Relaxed structures from a DFT study of CH3CH adsorbed on Ru(10-11)

They can include metastable forms and reference structures, such as a clean host or a free molecule. Learned potentials proposed many of the starting structures, and made any amorphous part.

A slab (C2H4Ru56), relaxed in rev-vdW-DF2 with the first 28 atoms held:
62
Lattice="9.7555 0 0 -4.8777 9.4871 0 0 0 22.5" pbc="T T F"
Ru 3.493 0 6
Ru 8.371 1.355 6
Ru 3.493 2.711 6
Ru -1.385 4.066 6
Ru 3.493 5.421 6
Ru -1.385 6.777 6
Ru 3.493 8.132 6
Ru 0.866 0 6.343
Ru 5.743 1.355 6.343
Ru 0.866 2.711 6.343
Ru 5.744 4.066 6.343
Ru 0.866 5.421 6.343
Ru 5.744 6.777 6.343
Ru 0.866 8.132 6.343
Ru 7.241 0 8.058
Ru 2.363 1.355 8.058
Ru 7.241 2.711 8.058
Ru 2.363 4.066 8.058
Ru -2.515 5.421 8.058
Ru 2.363 6.777 8.058
Ru -2.515 8.132 8.058
Ru 4.614 0 8.401
Ru -0.264 1.355 8.401
Ru 4.614 2.711 8.401
Ru -0.264 4.066 8.401
Ru 4.614 5.421 8.401
Ru -0.264 6.777 8.401
Ru 4.614 8.132 8.401
Ru 1.227 2.714 10.133
Ru 6.103 4.077 10.144
Ru 6.103 6.778 10.138
Ru 1.225 8.146 10.142
Ru 1.215 0.002 10.156
Ru 6.093 1.365 10.152
Ru 1.229 5.424 10.169
Ru 8.348 0.01 10.487
Ru 3.469 1.351 10.488
Ru 8.352 2.717 10.493
Ru 3.474 4.065 10.476
Ru -1.397 5.421 10.457
Ru 3.471 6.787 10.486
Ru -1.399 8.128 10.496
Ru 4.996 0.024 12.143
Ru 0.13 1.356 12.144
Ru 4.995 2.724 12.144
Ru 5.004 5.42 12.131
Ru 5 8.133 12.146
Ru 0.123 4.09 12.197
Ru 0.102 6.751 12.216
Ru 2.333 0 12.427
Ru 7.208 1.363 12.423
Ru 2.319 2.725 12.42
Ru 2.399 5.4 12.45
Ru 2.336 8.169 12.437
Ru 7.23 4.051 12.463
Ru -2.537 6.796 12.456
C -1.178 5.42 13.341
H 1.502 6.779 13.445
C -1.133 5.366 14.857
H -0.114 5.145 15.214
H -1.804 4.582 15.251
H -1.447 6.326 15.302

A slab (C2H4Ru56), relaxed in rev-vdW-DF2 with the first 28 atoms held:
62
Lattice="9.7555 0 0 -4.8777 9.4871 0 0 0 22.5" pbc="T T F"
Ru 3.493 0 6
Ru 8.371 1.355 6
Ru 3.493 2.711 6
Ru -1.385 4.066 6
Ru 3.493 5.421 6
Ru -1.385 6.777 6
Ru 3.493 8.132 6
Ru 0.866 0 6.343
Ru 5.743 1.355 6.343
Ru 0.866 2.711 6.343
Ru 5.744 4.066 6.343
Ru 0.866 5.421 6.343
Ru 5.744 6.777 6.343
Ru 0.866 8.132 6.343
Ru 7.241 0 8.058
Ru 2.363 1.355 8.058
Ru 7.241 2.711 8.058
Ru 2.363 4.066 8.058
Ru -2.515 5.421 8.058
Ru 2.363 6.777 8.058
Ru -2.515 8.132 8.058
Ru 4.614 0 8.401
Ru -0.264 1.355 8.401
Ru 4.614 2.711 8.401
Ru -0.264 4.066 8.401
Ru 4.614 5.421 8.401
Ru -0.264 6.777 8.401
Ru 4.614 8.132 8.401
Ru 1.224 2.723 10.15
Ru 1.215 5.429 10.149
Ru 1.228 0.005 10.154
Ru 6.106 1.367 10.156
Ru 6.118 4.06 10.161
Ru 6.117 6.798 10.165
Ru 1.224 8.137 10.15
Ru -1.382 2.687 10.447
Ru -1.385 8.164 10.446
Ru 8.349 0.002 10.491
Ru 3.47 1.365 10.488
Ru 3.495 4.082 10.492
Ru -1.414 5.425 10.481
Ru 3.492 6.771 10.492
Ru 5.006 0 12.139
Ru 0.129 1.371 12.145
Ru 4.991 2.688 12.147
Ru 0.114 4.064 12.136
Ru 0.114 6.791 12.137
Ru 4.989 8.168 12.148
Ru 4.98 5.429 12.196
Ru 7.221 1.373 12.429
Ru 2.339 2.721 12.427
Ru 2.313 5.428 12.417
Ru 2.335 8.134 12.428
Ru -2.536 9.48 12.425
Ru 7.216 4.074 12.489
Ru -2.538 6.78 12.492
C 6.429 5.427 13.83
H 5.187 5.428 13.949
C 6.803 5.43 15.3
H -1.859 5.433 15.413
H 6.405 4.537 15.811
H 6.399 6.321 15.81

A slab (C2H4Ru56), relaxed in rev-vdW-DF2 with the first 28 atoms held:
62
Lattice="9.7555 0 0 -4.8777 9.4871 0 0 0 22.5" pbc="T T F"
Ru 3.493 0 6
Ru 8.371 1.355 6
Ru 3.493 2.711 6
Ru -1.385 4.066 6
Ru 3.493 5.421 6
Ru -1.385 6.777 6
Ru 3.493 8.132 6
Ru 0.866 0 6.343
Ru 5.743 1.355 6.343
Ru 0.866 2.711 6.343
Ru 5.744 4.066 6.343
Ru 0.866 5.421 6.343
Ru 5.744 6.777 6.343
Ru 0.866 8.132 6.343
Ru 7.241 0 8.058
Ru 2.363 1.355 8.058
Ru 7.241 2.711 8.058
Ru 2.363 4.066 8.058
Ru -2.515 5.421 8.058
Ru 2.363 6.777 8.058
Ru -2.515 8.132 8.058
Ru 4.614 0 8.401
Ru -0.264 1.355 8.401
Ru 4.614 2.711 8.401
Ru -0.264 4.066 8.401
Ru 4.614 5.421 8.401
Ru -0.264 6.777 8.401
Ru 4.614 8.132 8.401
Ru 1.223 0.002 10.142
Ru 6.108 1.367 10.123
Ru 6.105 6.784 10.129
Ru 1.215 2.716 10.158
Ru 6.098 4.075 10.152
Ru 1.224 5.428 10.153
Ru 1.232 8.147 10.164
Ru 8.351 0.014 10.475
Ru 3.478 1.347 10.496
Ru 8.349 2.723 10.486
Ru 3.47 4.066 10.487
Ru -1.407 5.431 10.492
Ru 3.475 6.776 10.476
Ru -1.406 8.133 10.467
Ru 0.125 1.351 12.147
Ru 5.002 2.723 12.141
Ru 0.134 4.062 12.146
Ru 5.02 5.429 12.141
Ru 5.001 8.138 12.127
Ru 0.151 6.792 12.169
Ru 0.122 9.451 12.212
Ru 7.191 1.351 12.419
Ru 2.336 2.716 12.426
Ru 7.213 4.054 12.432
Ru 2.354 5.42 12.428
Ru 2.398 8.14 12.44
Ru 2.351 0.027 12.473
Ru -2.562 6.762 12.488
C -1.123 8.339 13.523
H -1.058 7.071 13.603
C -1.032 8.654 15.017
H 3.827 0.254 15.182
H -0.092 8.264 15.442
H -1.872 8.203 15.571

A slab (C2H4Ru56), relaxed in rev-vdW-DF2 with the first 28 atoms held:
62
Lattice="9.7555 0 0 -4.8777 9.4871 0 0 0 22.5" pbc="T T F"
Ru 3.493 0 6
Ru 8.371 1.355 6
Ru 3.493 2.711 6
Ru -1.385 4.066 6
Ru 3.493 5.421 6
Ru -1.385 6.777 6
Ru 3.493 8.132 6
Ru 0.866 0 6.343
Ru 5.743 1.355 6.343
Ru 0.866 2.711 6.343
Ru 5.744 4.066 6.343
Ru 0.866 5.421 6.343
Ru 5.744 6.777 6.343
Ru 0.866 8.132 6.343
Ru 7.241 0 8.058
Ru 2.363 1.355 8.058
Ru 7.241 2.711 8.058
Ru 2.363 4.066 8.058
Ru -2.515 5.421 8.058
Ru 2.363 6.777 8.058
Ru -2.515 8.132 8.058
Ru 4.614 0 8.401
Ru -0.264 1.355 8.401
Ru 4.614 2.711 8.401
Ru -0.264 4.066 8.401
Ru 4.614 5.421 8.401
Ru -0.264 6.777 8.401
Ru 4.614 8.132 8.401
Ru 6.105 1.359 10.133
Ru 1.225 2.721 10.144
Ru 1.225 5.423 10.138
Ru 6.102 6.79 10.143
Ru 1.216 0.009 10.152
Ru 6.107 4.069 10.168
Ru 1.215 8.134 10.155
Ru 3.474 1.362 10.493
Ru 8.352 2.709 10.476
Ru 3.481 4.065 10.457
Ru -1.406 5.432 10.486
Ru 3.479 6.773 10.496
Ru -1.407 8.142 10.487
Ru 3.47 9.482 10.488
Ru 5.008 0 12.144
Ru 0.117 1.369 12.144
Ru 0.127 4.064 12.131
Ru 0.122 6.777 12.146
Ru 4.996 8.155 12.143
Ru 5.001 2.735 12.197
Ru 4.979 5.396 12.216
Ru 2.33 0.007 12.423
Ru 7.197 1.369 12.42
Ru 7.279 4.045 12.449
Ru -2.541 6.814 12.438
Ru 2.332 8.132 12.427
Ru 2.353 2.695 12.463
Ru 2.341 5.441 12.456
C 3.7 4.064 13.341
H 6.381 5.424 13.445
C 3.742 4.01 14.857
H 3.081 3.216 15.25
H 4.762 3.802 15.218
H 3.413 4.966 15.301

A slab (C2H4Ru56), relaxed in rev-vdW-DF2 with the first 28 atoms held:
62
Lattice="9.7555 0 0 -4.8777 9.4871 0 0 0 22.5" pbc="T T F"
Ru 3.493 0 6
Ru 8.371 1.355 6
Ru 3.493 2.711 6
Ru -1.385 4.066 6
Ru 3.493 5.421 6
Ru -1.385 6.777 6
Ru 3.493 8.132 6
Ru 0.866 0 6.343
Ru 5.743 1.355 6.343
Ru 0.866 2.711 6.343
Ru 5.744 4.066 6.343
Ru 0.866 5.421 6.343
Ru 5.744 6.777 6.343
Ru 0.866 8.132 6.343
Ru 7.241 0 8.058
Ru 2.363 1.355 8.058
Ru 7.241 2.711 8.058
Ru 2.363 4.066 8.058
Ru -2.515 5.421 8.058
Ru 2.363 6.777 8.058
Ru -2.515 8.132 8.058
Ru 4.614 0 8.401
Ru -0.264 1.355 8.401
Ru 4.614 2.711 8.401
Ru -0.264 4.066 8.401
Ru 4.614 5.421 8.401
Ru -0.264 6.777 8.401
Ru 4.614 8.132 8.401
Ru 6.094 4.062 10.15
Ru 1.226 8.137 10.149
Ru 1.23 0.005 10.152
Ru 6.107 1.363 10.153
Ru 1.216 2.724 10.156
Ru 1.225 5.427 10.15
Ru 6.113 6.796 10.163
Ru -1.381 8.162 10.447
Ru 8.352 0.012 10.488
Ru 3.47 1.361 10.49
Ru 8.355 2.718 10.498
Ru 3.486 4.07 10.483
Ru -1.41 5.43 10.485
Ru 3.487 6.778 10.483
Ru 4.994 2.677 12.145
Ru 0.132 4.077 12.149
Ru 0.122 6.79 12.136
Ru 4.999 8.165 12.142
Ru 0.129 9.482 12.139
Ru 0.146 1.364 12.152
Ru 5.026 5.418 12.174
Ru 7.224 1.34 12.43
Ru 2.35 2.73 12.427
Ru 2.34 5.429 12.418
Ru 2.35 8.128 12.424
Ru -2.531 9.474 12.429
Ru 7.248 4.051 12.472
Ru -2.53 6.776 12.504
C 6.25 5.527 13.834
H 6.827 4.509 14.163
H 5.17 6.905 15.103
C 5.763 5.985 15.198
H 5.132 5.212 15.668
H -3.142 6.186 15.872
